Relaxed structures from a DFT study of these cases:
- HfCl4 adsorbed on a full inhibitor layer of 3-hexyne (bound by hexyne + H* → C6H11*; 2.7 per nm²) on amorphous TiO2 with 4.1 OH per nm²
- the reaction O-H* + HfCl4 → O-HfCl3* + HCl at a full inhibitor layer of 3-hexyne (bound by hexyne + H* → C6H11*; 2.7 per nm²) on amorphous TiO2 with 4.1 OH per nm²
- the reaction HfCl4 → HfCl4* (between the inhibitors) at a full inhibitor layer of 3-hexyne (bound by hexyne + H* → C6H11*; 2.7 per nm²) on amorphous TiO2 with 4.1 OH per nm²
- the reaction O-[C6H11]* + HfCl4 → O-HfCl3* + [C6H11]Cl at a full inhibitor layer of 3-hexyne (bound by hexyne + H* → C6H11*; 2.7 per nm²) on amorphous TiO2 with 4.1 OH per nm²
- HfCl4 adsorbed on a full inhibitor layer of 3-hexyne (bound by hexyne + H* → C6H11*; 2.7 per nm²), less one molecule per cell, on amorphous TiO2 with 4.1 OH per nm²
- the reaction O-H* + HfCl4 → O-HfCl3* + HCl at a full inhibitor layer of 3-hexyne (bound by hexyne + H* → C6H11*; 2.7 per nm²), less one molecule per cell, on amorphous TiO2 with 4.1 OH per nm²
- the reaction O-[C6H11]* + HfCl4 → O-HfCl3* + [C6H11]Cl at a full inhibitor layer of 3-hexyne (bound by hexyne + H* → C6H11*; 2.7 per nm²), less one molecule per cell, on amorphous TiO2 with 4.1 OH per nm²

They can include metastable forms and reference structures, such as a clean host or a free molecule. Learned potentials proposed many of the starting structures, and made any amorphous part.

A slab (C24Cl4H46HfO75Ti36), relaxed in r2SCAN+rVV10 with the first 47 atoms held:
186
Lattice="13 0 0 -6.5 11.2583 0 0 0 30" pbc="T T F"
O 7.145 3.862 6
O -3.152 5.491 6.403
O 4.19 3.112 6.476
O 3.922 0.177 6.751
Ti 8.773 4.061 6.781
O -2.293 8.465 6.923
O 9.6 2.466 7.042
Ti 5.65 3.967 7.07
Ti -2.344 6.75 7.475
Ti 3.905 1.723 7.724
O 5.365 5.664 7.66
Ti -2.189 10.043 7.885
O -0.652 6.258 7.987
Ti 9.406 1.253 8.396
O 8.118 4.448 8.43
O 4.618 8.38 8.356
O 4.009 11.092 8.418
O 5.609 2.754 8.466
O 7.615 0.843 8.588
O 2.293 1.978 8.579
O -0.467 9.516 8.633
O -3.709 9.711 8.83
Ti 5.281 6.845 9.042
O 4.681 0.531 9.054
O -3.212 6.684 9.059
O 7.301 7.459 9.077
O 1.489 4.777 9.332
O 6.505 10.214 9.357
Ti 4.756 9.804 9.48
Ti 6.247 1.338 9.596
Ti 8.244 5.801 9.605
Ti 0.101 5.889 9.558
Ti -5.105 9.102 9.731
O 9.809 2.031 9.945
O 3.756 6.204 9.909
Ti 1.299 1.832 10.098
Ti 0.307 9.35 10.187
O 2.165 9.78 10.227
O -0.526 1.768 10.281
O 6.402 5.481 10.282
O 0.693 7.411 10.531
Ti 2.87 4.807 10.566
O -1.097 5.112 10.661
O 4.293 3.589 10.766
O 5.373 8.192 10.752
O -0.17 11.157 10.923
O 1.778 0.325 10.963
O 6.789 2.57 11.081
Ti 10.988 1.429 11.203
O 8.907 5.034 11.153
O 1.8 3.082 11.347
O -1.376 8.973 11.299
O 4.387 10.737 11.26
Ti 5.809 4.248 11.439
O -4.404 8.761 11.429
Ti -2.448 4.946 11.837
Ti 2.672 10.151 11.95
O 1.962 5.526 12.1
O 8.777 0.731 12.174
O 10.675 3.052 12.172
O 4.68 5.609 12.334
Ti 1.527 7.305 12.268
O 3.132 8.155 12.339
Ti -2.856 8.577 12.312
Ti 5.076 7.529 12.377
O 0.936 9.346 12.413
O -2.467 6.763 12.512
Ti -0.732 10.411 12.647
Ti 2.162 0.069 12.729
Ti 7.467 1.868 12.716
O -2.69 10.578 12.758
O 6.796 6.977 12.991
O 11.951 1.206 13.098
Ti 1.852 3.373 13.222
O 6.273 3.869 13.318
O 6.278 0.74 13.479
O 5.491 8.988 13.496
O 2.185 1.626 13.59
O -5.542 10.337 13.66
O -2.163 4.776 13.793
O 0.41 6.86 13.773
Ti -1.486 2.991 13.904
O 0.25 3.63 13.988
H 0.305 5.916 13.981
O -3.777 8.182 14.043
Ti 7.299 8.33 14.047
O 3.558 10.549 14.007
Ti 5.498 10.845 13.978
Ti 4.716 4.989 14.148
O -1.077 9.217 14.061
O 8.338 2.62 14.181
O 3.209 4.023 14.232
Ti -2.956 6.429 14.401
O 4.256 6.726 14.588
O 8.527 5.616 14.947
H 7.165 0.4 14.968
Ti 7.418 4.194 15.03
Ti -0.138 8.227 15.234
O 1.547 8.922 15.171
H 4.136 0.518 15.409
O 10.679 2.445 15.389
O 7.904 0.354 15.609
O 5.839 4.878 15.613
O -1.756 6.942 15.62
Ti 2.824 10.077 15.598
O 6.739 7.959 15.715
O 5.854 11.222 15.669
H 1.157 1.651 15.811
H -2.947 9.427 15.859
Ti 8.998 1.919 15.962
Ti 4.999 7.441 16.113
C 4.271 0.126 16.419
O 4.022 8.938 16.356
O 7.927 3.259 16.532
H -4.188 10.484 16.466
H -1.183 11.105 16.545
C -3.143 10.185 16.62
C -0.019 0.218 16.848
C 0.885 1.421 16.843
Cl 0.807 6.089 16.822
O 9.89 0.297 16.902
O -0.579 8.729 16.911
H -0.582 3.026 17.002
H 4.05 0.932 17.119
H -4 7.77 17.273
H 1.816 1.156 17.35
C 0.294 2.652 17.53
H 1.032 3.453 17.558
O 4.787 6.574 17.663
Hf -1.248 7.066 17.717
H 5.044 4.101 17.821
Cl -2.621 5.094 17.835
H 5.543 9.876 17.788
H 0.525 10.529 17.846
H 10.307 2.564 17.863
C 6.254 10.686 17.907
C -3.132 9.502 17.955
C 9.477 0.658 18.141
C -3.596 8.247 18.17
C 9.629 1.961 18.471
C 4.314 4.469 18.537
C 4.097 5.791 18.538
H -0.004 2.423 18.556
H 7.646 6.183 18.571
H 2.8 9.906 18.731
H 3.174 2.702 18.83
H 2.522 7.174 18.762
C 0.824 10.786 18.86
H 6.85 7.699 18.981
C 2.343 10.867 18.996
H 6.86 0.482 19.115
H 1.12 0.398 19.241
H 8.454 3.499 19.268
C 7.602 6.982 19.315
Cl -2.621 10.469 19.298
C -6.14 10.873 19.257
C 3.693 3.455 19.439
C 3.178 6.586 19.412
C -4.034 7.646 19.484
H -5.624 9.95 19.543
H 0.424 10.017 19.52
C 9.005 2.632 19.649
H 5.505 2.282 19.658
H 4.582 8.195 19.785
H -3.327 6.903 19.857
H 2.528 5.92 19.979
Cl -0.532 7.305 19.966
H 2.614 11.067 20.035
H 11.798 0.864 20.087
H 8.263 1.973 20.105
H 2.933 3.904 20.081
H -4.064 8.433 20.242
C 4.745 2.742 20.294
H 10.792 3.71 20.263
H 7.263 6.547 20.257
C 5.816 11.194 20.328
C 3.931 7.527 20.352
H 5.067 10.401 20.395
C 10.007 3.098 20.708
H 4.295 1.958 20.907
H 3.231 8.138 20.925
H 5.25 3.449 20.954
H 4.555 6.969 21.053
H 10.475 2.248 21.208
H 12.783 0.041 21.309
H 9.503 3.697 21.469

A slab (C18Cl3H35HfO75Ti36), relaxed in r2SCAN+rVV10 with the first 47 atoms held:
168
Lattice="13 0 0 -6.5 11.2583 0 0 0 30" pbc="T T F"
O 7.145 3.862 6
O -3.152 5.491 6.403
O 4.19 3.112 6.476
O 3.922 0.177 6.751
Ti 8.773 4.061 6.781
O -2.293 8.465 6.923
O 9.6 2.466 7.042
Ti 5.65 3.967 7.07
Ti -2.344 6.75 7.475
Ti 3.905 1.723 7.724
O 5.365 5.664 7.66
Ti -2.189 10.043 7.885
O -0.652 6.258 7.987
Ti 9.406 1.253 8.396
O 8.118 4.448 8.43
O 4.618 8.38 8.356
O 4.009 11.092 8.418
O 5.609 2.754 8.466
O 7.615 0.843 8.588
O 2.293 1.978 8.579
O -0.467 9.516 8.633
O -3.709 9.711 8.83
Ti 5.281 6.845 9.042
O 4.681 0.531 9.054
O -3.212 6.684 9.059
O 7.301 7.459 9.077
O 1.489 4.777 9.332
O 6.505 10.214 9.357
Ti 4.756 9.804 9.48
Ti 6.247 1.338 9.596
Ti 8.244 5.801 9.605
Ti 0.101 5.889 9.558
Ti -5.105 9.102 9.731
O 9.809 2.031 9.945
O 3.756 6.204 9.909
Ti 1.299 1.832 10.098
Ti 0.307 9.35 10.187
O 2.165 9.78 10.227
O -0.526 1.768 10.281
O 6.402 5.481 10.282
O 0.693 7.411 10.531
Ti 2.87 4.807 10.566
O -1.097 5.112 10.661
O 4.293 3.589 10.766
O 5.373 8.192 10.752
O -0.17 11.157 10.923
O 1.778 0.325 10.963
O 6.797 2.569 11.065
Ti 10.99 1.421 11.201
O 8.899 5.038 11.156
O 1.806 3.083 11.342
O -1.354 8.969 11.327
O 4.385 10.727 11.265
Ti 5.813 4.246 11.435
O -4.407 8.743 11.424
Ti -2.454 4.942 11.829
Ti 2.67 10.157 11.954
O 10.684 3.05 12.15
O 1.96 5.53 12.101
O 8.779 0.728 12.17
O 4.695 5.602 12.349
Ti 1.529 7.308 12.282
O 3.127 8.142 12.348
Ti -2.863 8.579 12.305
Ti 5.089 7.52 12.375
O 0.935 9.348 12.437
O -2.447 6.768 12.51
Ti 2.171 0.087 12.724
Ti 7.472 1.883 12.708
Ti -0.727 10.423 12.655
O -2.683 10.575 12.742
O 6.817 6.995 12.957
O 11.95 1.199 13.094
Ti 1.868 3.386 13.218
O 6.312 3.852 13.292
O 6.281 0.76 13.467
O 5.479 8.986 13.491
O 2.176 1.639 13.593
O -5.55 10.336 13.6
O -2.178 4.768 13.772
Ti -1.454 2.991 13.869
O 0.26 3.682 13.949
O 0.474 6.86 13.861
H 0.229 5.923 13.959
O -3.738 8.201 14.043
Ti 7.326 8.351 14.009
Ti 5.481 10.828 13.99
O -1.076 9.293 14.149
O 3.543 10.544 14.053
O 8.378 2.611 14.167
O 3.225 4.032 14.234
Ti 4.748 4.971 14.168
Ti -2.949 6.436 14.385
O 4.321 6.707 14.632
O 8.52 5.624 14.868
H 7.18 0.436 14.981
Ti 7.46 4.172 15.014
Ti -0.191 8.219 15.25
O 1.508 8.896 15.239
O 10.757 2.426 15.359
O 7.912 0.387 15.625
O 5.86 4.755 15.618
O -1.655 6.807 15.589
Ti 2.781 10.07 15.647
H 1.936 0.209 15.691
O 6.763 7.999 15.663
O 5.923 11.138 15.676
Ti 9.074 1.924 15.938
Ti 5.051 7.494 16.128
H 0.769 2.422 16.203
O 3.99 8.936 16.383
O 8.071 3.306 16.521
C 1.536 0.443 16.679
H 2.468 2.41 16.673
C -6.318 11.079 16.816
O 9.906 0.311 16.916
C 1.493 1.959 16.875
O -0.509 8.476 17.029
H -4.291 11.247 17.409
H 10.724 2.544 17.634
H 2.618 5.364 17.558
O 4.97 6.551 17.64
Cl -3.942 7.234 17.731
H 4.965 2.045 17.802
Cl -0.581 4.897 17.752
Hf -1.595 7.045 17.754
H 1.198 2.209 17.896
H 1.816 9.528 17.875
H 5.15 10.168 17.871
C 6.162 10.549 17.93
H 0.59 10.806 17.962
C 9.606 0.844 18.125
C 9.973 2.138 18.312
H 6.629 2.134 18.362
C 4.572 5.465 18.358
H 6.525 4.802 18.508
C 3.088 5.425 18.549
C 1.36 10.283 18.526
C 5.59 2.092 18.697
H 2.851 7.571 18.746
C 5.495 4.595 18.786
H 9.426 4.032 19.046
H 2.801 4.519 19.083
C 2.392 11.233 19.11
H -5.078 10.512 19.159
H 5.444 1.172 19.268
C 2.571 6.662 19.283
H 6.812 8.248 19.324
H 0.87 9.71 19.314
C 6.837 10.419 19.255
C 9.562 3.021 19.443
H 1.486 6.638 19.377
C 5.244 3.329 19.534
H 3.173 10.655 19.623
H 8.589 2.714 19.836
H 8.444 0.612 19.874
H 4.206 3.268 19.867
C 6.485 9.093 19.93
H -6.482 11.246 19.906
Cl -1.255 7.571 20.041
H 5.404 9.002 20.068
H -1.427 3.358 20.189
H 2.998 6.72 20.287
H 5.857 3.32 20.444
C 10.599 3.047 20.569
H 6.958 9.012 20.91
H 10.709 2.058 21.019
H 10.302 3.748 21.35

A molecule (C6ClH11), relaxed in r2SCAN+rVV10:
18
C6ClH11
H 0.428 -1.407 -0.702
C 0.857 -1.504 2.17
C -0.422 -1.527 1.328
C -0.222 -0.885 -0.002
C -0.71 0.273 -0.437
C -0.447 0.892 -1.771
C 0.348 2.195 -1.694
H 0.706 -2.012 3.123
H 1.163 -0.476 2.374
H 1.679 -2 1.651
H -1.228 -1.026 1.865
H -0.732 -2.566 1.179
H 0.095 0.157 -2.372
H -1.403 1.077 -2.272
H 1.318 2.027 -1.223
H -0.188 2.943 -1.11
H 0.516 2.599 -2.693
Cl -1.758 1.239 0.587

A slab (C18Cl4H36HfO75Ti36), relaxed in r2SCAN+rVV10 with the first 47 atoms held:
170
Lattice="13 0 0 -6.5 11.2583 0 0 0 30" pbc="T T F"
O 7.145 3.862 6
O -3.152 5.491 6.403
O 4.19 3.112 6.476
O 3.922 0.177 6.751
Ti 8.773 4.061 6.781
O -2.293 8.465 6.923
O 9.6 2.466 7.042
Ti 5.65 3.967 7.07
Ti -2.344 6.75 7.475
Ti 3.905 1.723 7.724
O 5.365 5.664 7.66
Ti -2.189 10.043 7.885
O -0.652 6.258 7.987
Ti 9.406 1.253 8.396
O 8.118 4.448 8.43
O 4.618 8.38 8.356
O 4.009 11.092 8.418
O 5.609 2.754 8.466
O 7.615 0.843 8.588
O 2.293 1.978 8.579
O -0.467 9.516 8.633
O -3.709 9.711 8.83
Ti 5.281 6.845 9.042
O 4.681 0.531 9.054
O -3.212 6.684 9.059
O 7.301 7.459 9.077
O 1.489 4.777 9.332
O 6.505 10.214 9.357
Ti 4.756 9.804 9.48
Ti 6.247 1.338 9.596
Ti 8.244 5.801 9.605
Ti 0.101 5.889 9.558
Ti -5.105 9.102 9.731
O 9.809 2.031 9.945
O 3.756 6.204 9.909
Ti 1.299 1.832 10.098
Ti 0.307 9.35 10.187
O 2.165 9.78 10.227
O -0.526 1.768 10.281
O 6.402 5.481 10.282
O 0.693 7.411 10.531
Ti 2.87 4.807 10.566
O -1.097 5.112 10.661
O 4.293 3.589 10.766
O 5.373 8.192 10.752
O -0.17 11.157 10.923
O 1.778 0.325 10.963
O 6.776 2.568 11.07
Ti 10.99 1.423 11.198
O 8.887 5.024 11.151
O 1.805 3.084 11.34
O -1.384 8.993 11.267
O 4.382 10.723 11.278
Ti 5.804 4.263 11.445
O -4.39 8.788 11.431
Ti -2.465 4.945 11.822
Ti 2.663 10.154 11.959
O 10.696 3.053 12.135
O 1.962 5.523 12.1
O 8.759 0.733 12.155
Ti 1.533 7.304 12.28
Ti -2.838 8.583 12.327
O 4.692 5.602 12.365
Ti 5.088 7.52 12.378
O 3.127 8.143 12.355
O 0.932 9.345 12.426
O -2.472 6.768 12.493
Ti -0.739 10.409 12.617
Ti 2.147 0.068 12.73
Ti 7.441 1.859 12.689
O -2.683 10.603 12.769
O 6.809 7.02 12.975
O 11.911 1.193 13.096
Ti 1.855 3.384 13.209
O 6.324 3.88 13.304
O 6.255 0.734 13.462
O 5.432 8.984 13.523
O 2.13 1.632 13.585
O -5.592 10.351 13.63
O -2.25 4.751 13.765
Ti -1.469 3.01 13.87
O 0.543 6.866 13.884
O -1.14 9.064 13.938
O 0.248 3.696 13.952
H 0.347 5.923 14.021
O -3.785 8.207 14.048
Ti 7.305 8.383 14.035
Ti 5.397 10.835 13.99
O 8.358 2.615 14.139
O 3.459 10.556 14.064
O 3.225 4.007 14.221
Ti 4.749 4.949 14.192
Ti -2.981 6.44 14.384
O 4.333 6.67 14.663
H 7.072 0.416 15.018
Ti 7.459 4.175 15.047
O 8.471 5.643 14.978
Ti -0.311 8.151 15.237
H -1.934 11.245 15.31
O 10.761 2.452 15.37
O 1.305 9.021 15.367
O -1.696 6.86 15.489
O 7.823 0.417 15.638
O 5.843 4.659 15.662
O 6.753 8.059 15.711
Ti 2.683 10.122 15.696
O 5.838 11.236 15.661
H 0.904 1.845 15.79
Ti 9.039 1.922 15.827
H 3.542 1.195 16.066
Ti 5.014 7.572 16.121
C 4.166 0.323 16.265
O 3.988 9.033 16.334
H -4.007 10.201 16.304
O 8.168 3.271 16.548
C 0.702 1.599 16.834
O -1.059 9.211 16.788
C -0.126 0.341 16.856
O 9.771 0.423 16.879
H 5 0.633 16.897
C -3.148 10.479 16.93
H 10.672 0.402 17.243
H -0.909 3.028 17.178
C -2.376 9.226 17.214
H 1.672 1.38 17.288
H 3.393 4.472 17.255
H 0.712 3.684 17.402
Cl 0.607 6.818 17.372
H 8.173 6.289 17.533
C 0.087 2.802 17.555
O 4.96 6.696 17.656
H 5.496 9.962 17.799
H -2.174 7.262 17.904
C -2.797 8.161 17.924
H -3.572 10.829 17.877
C 6.121 10.84 17.938
H -4.841 8.71 18.148
H 3.515 3.05 18.295
C 3.482 4.142 18.292
H 5.625 4.354 18.415
H 0.015 2.628 18.629
C 8.362 6.597 18.563
C -4.118 8.031 18.61
Hf -0.272 8.792 18.713
H 2.586 4.466 18.825
Cl 1.946 9.588 18.787
C 4.739 4.716 18.948
C 4.766 6.212 18.911
H 9.09 5.907 18.997
H 7.43 6.505 19.12
H 0.83 0.652 19.35
C -6.415 11.112 19.329
Cl -1.123 10.817 19.615
H 4.677 8.136 19.655
H -4.007 8.349 19.655
H 7.08 10.212 19.711
C 4.635 7.081 19.92
H 11.441 1.133 19.96
H 4.817 4.368 19.978
H 4.65 10.675 20.223
C 11.915 0.195 20.258
Cl -0.729 7.408 20.545
H 12.252 0.294 21.291
H 2.232 7.091 21.326
C 4.383 6.778 21.358
H 4.32 5.702 21.526
H 3.156 8.539 21.706
C 3.108 7.459 21.861
H 5.231 7.137 21.956
H 2.96 7.278 22.927

A slab (C18Cl4H36HfO75Ti36), relaxed in r2SCAN+rVV10 with the first 47 atoms held:
170
Lattice="13 0 0 -6.5 11.2583 0 0 0 30" pbc="T T F"
O 7.145 3.862 6
O -3.152 5.491 6.403
O 4.19 3.112 6.476
O 3.922 0.177 6.751
Ti 8.773 4.061 6.781
O -2.293 8.465 6.923
O 9.6 2.466 7.042
Ti 5.65 3.967 7.07
Ti -2.344 6.75 7.475
Ti 3.905 1.723 7.724
O 5.365 5.664 7.66
Ti -2.189 10.043 7.885
O -0.652 6.258 7.987
Ti 9.406 1.253 8.396
O 8.118 4.448 8.43
O 4.618 8.38 8.356
O 4.009 11.092 8.418
O 5.609 2.754 8.466
O 7.615 0.843 8.588
O 2.293 1.978 8.579
O -0.467 9.516 8.633
O -3.709 9.711 8.83
Ti 5.281 6.845 9.042
O 4.681 0.531 9.054
O -3.212 6.684 9.059
O 7.301 7.459 9.077
O 1.489 4.777 9.332
O 6.505 10.214 9.357
Ti 4.756 9.804 9.48
Ti 6.247 1.338 9.596
Ti 8.244 5.801 9.605
Ti 0.101 5.889 9.558
Ti -5.105 9.102 9.731
O 9.809 2.031 9.945
O 3.756 6.204 9.909
Ti 1.299 1.832 10.098
Ti 0.307 9.35 10.187
O 2.165 9.78 10.227
O -0.526 1.768 10.281
O 6.402 5.481 10.282
O 0.693 7.411 10.531
Ti 2.87 4.807 10.566
O -1.097 5.112 10.661
O 4.293 3.589 10.766
O 5.373 8.192 10.752
O -0.17 11.157 10.923
O 1.778 0.325 10.963
O 6.767 2.553 11.134
Ti 10.988 1.415 11.19
O 8.892 5.035 11.157
O -1.401 8.982 11.222
O 1.814 3.083 11.333
O 4.377 10.732 11.261
Ti 5.814 4.243 11.439
O -4.39 8.811 11.444
Ti -2.459 4.966 11.828
Ti 2.651 10.158 11.962
O 10.701 3.059 12.129
O 1.965 5.513 12.1
O 8.772 0.761 12.197
O 4.676 5.601 12.33
Ti 1.518 7.295 12.283
O 3.121 8.151 12.34
Ti -2.803 8.595 12.318
Ti 5.069 7.536 12.374
O 0.926 9.363 12.43
O -2.445 6.766 12.514
Ti -0.738 10.454 12.617
Ti 2.13 0.049 12.731
O -2.69 10.644 12.715
Ti 7.458 1.859 12.789
O 6.78 6.978 13.003
O 11.931 1.183 13.084
Ti 1.875 3.375 13.198
O 6.283 3.902 13.371
O 6.287 0.71 13.507
O 5.47 8.978 13.498
O 2.137 1.624 13.567
O -5.597 10.358 13.708
Ti -1.444 3.014 13.823
O -2.196 4.748 13.776
O 0.494 6.892 13.825
O -1.231 9.069 13.837
O 0.265 3.669 13.94
H 0.265 5.958 13.956
O 3.464 10.452 13.951
Ti 5.427 10.823 13.968
Ti 4.702 5.022 14.132
O -3.79 8.162 14.057
Ti 7.304 8.335 14.058
O 3.243 3.989 14.218
O 8.274 2.583 14.321
Ti -2.913 6.457 14.416
O 4.186 6.718 14.583
O 8.547 5.574 14.924
Ti 7.386 4.266 15.058
Ti -0.432 8.289 15.247
O 10.755 2.375 15.311
O 1.369 8.833 15.392
H -3.147 10.267 15.352
O -1.604 6.837 15.525
Ti 2.821 9.788 15.535
O 5.867 5.106 15.629
O 6.762 7.932 15.719
O 5.593 11.212 15.697
H 0.841 1.664 15.757
H 3.602 1.428 15.861
Ti 9.146 2.071 16.023
H 5.153 0.608 16.066
Ti 5.087 7.263 16.131
O 8.696 0.209 16.348
O 4.087 8.822 16.304
C -3.067 10.587 16.397
C 4.137 0.685 16.458
O 7.992 3.401 16.645
O -1.11 9.235 16.607
C 0.542 1.558 16.802
H 2.927 4.538 16.799
H -4.086 10.652 16.781
C 12.522 0.454 16.891
H -0.862 3.231 16.961
H 0.834 3.669 17.148
C -2.342 9.507 17.136
H 8.097 0.246 17.152
H 1.442 1.237 17.34
C 0.09 2.906 17.375
H 4.212 1.045 17.485
H 4.46 4.063 17.545
C 3.393 4.191 17.726
O 9.837 2.231 17.802
O 4.706 6.629 17.761
H 4.789 10.405 17.937
H 2.974 3.212 17.961
C 5.516 11.207 18.029
H 10.586 1.696 18.105
C -2.764 8.786 18.179
Cl 9.685 5.347 18.338
H -0.016 2.866 18.46
H -2.082 8.022 18.543
H 8.268 8.081 18.545
Cl 7.066 1.261 18.639
C 3.645 6.553 18.622
H 0.665 8.722 18.667
H -4.579 9.827 18.653
Hf 8.374 3.418 18.857
C 3.145 5.158 18.875
H 3.706 8.597 18.919
C -4.072 8.887 18.892
H 2.078 5.208 19.108
C 3.185 7.68 19.179
C 12.438 0.332 19.418
H 0.506 0.577 19.427
Cl 6.481 4.589 19.608
H 1.616 9.895 19.584
C 1.087 8.941 19.651
H 11.928 1.243 19.76
H 3.64 4.773 19.772
C 2.028 7.827 20.11
H 6.075 9.53 20.093
H 1.481 6.887 20.212
H 0.257 9.08 20.346
C -3.883 8.751 20.403
C 5.634 10.475 20.414
H 4.555 10.329 20.506
H -3.411 7.794 20.637
H -3.243 9.545 20.792
Cl 9.448 2.798 20.855
H -4.837 8.793 20.93
H 2.4 8.071 21.113
H 6.021 10.718 21.403

A slab (C18Cl4H36HfO75Ti36), relaxed in r2SCAN+rVV10 with the first 47 atoms held:
170
Lattice="13 0 0 -6.5 11.2583 0 0 0 30" pbc="T T F"
O 7.145 3.862 6
O -3.152 5.491 6.403
O 4.19 3.112 6.476
O 3.922 0.177 6.751
Ti 8.773 4.061 6.781
O -2.293 8.465 6.923
O 9.6 2.466 7.042
Ti 5.65 3.967 7.07
Ti -2.344 6.75 7.475
Ti 3.905 1.723 7.724
O 5.365 5.664 7.66
Ti -2.189 10.043 7.885
O -0.652 6.258 7.987
Ti 9.406 1.253 8.396
O 8.118 4.448 8.43
O 4.618 8.38 8.356
O 4.009 11.092 8.418
O 5.609 2.754 8.466
O 7.615 0.843 8.588
O 2.293 1.978 8.579
O -0.467 9.516 8.633
O -3.709 9.711 8.83
Ti 5.281 6.845 9.042
O 4.681 0.531 9.054
O -3.212 6.684 9.059
O 7.301 7.459 9.077
O 1.489 4.777 9.332
O 6.505 10.214 9.357
Ti 4.756 9.804 9.48
Ti 6.247 1.338 9.596
Ti 8.244 5.801 9.605
Ti 0.101 5.889 9.558
Ti -5.105 9.102 9.731
O 9.809 2.031 9.945
O 3.756 6.204 9.909
Ti 1.299 1.832 10.098
Ti 0.307 9.35 10.187
O 2.165 9.78 10.227
O -0.526 1.768 10.281
O 6.402 5.481 10.282
O 0.693 7.411 10.531
Ti 2.87 4.807 10.566
O -1.097 5.112 10.661
O 4.293 3.589 10.766
O 5.373 8.192 10.752
O -0.17 11.157 10.923
O 1.778 0.325 10.963
O 6.777 2.569 11.072
Ti 10.99 1.422 11.198
O 8.886 5.025 11.151
O 1.805 3.084 11.339
O -1.384 8.993 11.268
O 4.381 10.722 11.276
Ti 5.804 4.264 11.445
O -4.391 8.787 11.431
Ti -2.465 4.945 11.822
Ti 2.665 10.151 11.958
O 10.696 3.052 12.134
O 1.961 5.521 12.101
O 8.761 0.731 12.155
Ti 1.534 7.304 12.28
Ti -2.84 8.583 12.326
O 4.692 5.605 12.362
Ti 5.091 7.522 12.38
O 3.127 8.144 12.355
O 0.933 9.344 12.426
O -2.472 6.768 12.493
Ti -0.738 10.408 12.619
Ti 2.148 0.071 12.731
Ti 7.443 1.855 12.687
O -2.683 10.602 12.769
O 6.81 7.022 12.978
O 11.912 1.192 13.095
Ti 1.856 3.39 13.208
O 6.321 3.887 13.306
O 6.255 0.733 13.462
O 5.436 8.989 13.523
O 2.136 1.637 13.582
O -5.587 10.354 13.635
O -2.249 4.751 13.764
Ti -1.469 3.009 13.868
O 0.546 6.867 13.884
O -1.136 9.066 13.943
O 0.249 3.695 13.952
H 0.349 5.924 14.021
O -3.783 8.208 14.049
Ti 7.306 8.385 14.038
Ti 5.4 10.837 13.993
O 8.356 2.616 14.136
O 3.461 10.557 14.067
O 3.225 4.014 14.222
Ti 4.75 4.955 14.19
Ti -2.978 6.44 14.384
O 4.335 6.68 14.656
H 7.071 0.414 15.018
Ti 7.457 4.178 15.045
O 8.475 5.642 14.979
Ti -0.308 8.15 15.24
H -1.968 11.209 15.3
O 10.757 2.453 15.368
O 1.308 9.02 15.372
O -1.69 6.855 15.487
O 7.823 0.416 15.637
O 5.845 4.671 15.661
O 6.753 8.06 15.714
Ti 2.686 10.123 15.698
O 5.841 11.246 15.663
H 0.934 1.838 15.786
Ti 9.036 1.923 15.824
H 3.543 1.174 16.08
Ti 5.014 7.573 16.122
C 4.163 0.297 16.265
O 3.994 9.038 16.335
H -4.023 10.192 16.356
O 8.161 3.27 16.545
C 0.721 1.601 16.83
O -1.06 9.192 16.799
C -0.114 0.348 16.855
O 9.771 0.425 16.879
H 5.017 0.599 16.872
C -3.145 10.465 16.956
H -0.879 3.051 17.138
H 10.674 0.407 17.24
H 3.452 4.395 17.219
C -2.377 9.206 17.225
H 1.684 1.38 17.296
H 0.744 3.684 17.403
Cl 0.616 6.803 17.371
C 0.105 2.811 17.538
H 8.182 6.24 17.573
O 4.945 6.692 17.654
H 5.506 9.975 17.81
H -2.186 7.235 17.901
C -2.804 8.136 17.924
H -3.54 10.824 17.912
C 6.133 10.852 17.941
H -4.852 8.68 18.127
H 3.676 2.951 18.212
C 3.586 4.04 18.243
H 5.719 4.359 18.323
H 0.004 2.635 18.609
C 8.355 6.58 18.596
C -4.128 8.016 18.608
Hf -0.271 8.764 18.72
H 2.689 4.3 18.809
Cl 1.941 9.577 18.788
C 4.829 4.661 18.884
C 4.77 6.156 18.89
H 9.076 5.905 19.063
H 7.415 6.504 19.142
H 0.854 0.676 19.331
C -6.39 11.135 19.325
H -4.022 8.361 19.645
Cl -1.131 10.779 19.633
H 4.533 8.043 19.701
H -5.889 10.239 19.71
H 11.454 1.146 19.945
H 4.944 4.295 19.904
C 4.569 6.979 19.927
C 11.95 0.226 20.263
H 4.699 10.691 20.265
Cl -0.737 7.374 20.545
H 2.151 6.432 21.19
H 12.303 0.363 21.285
C 4.313 6.591 21.343
H 4.472 5.521 21.489
H 2.712 8.034 21.651
C 2.895 6.965 21.784
H 5.033 7.102 21.992
H 2.735 6.723 22.836
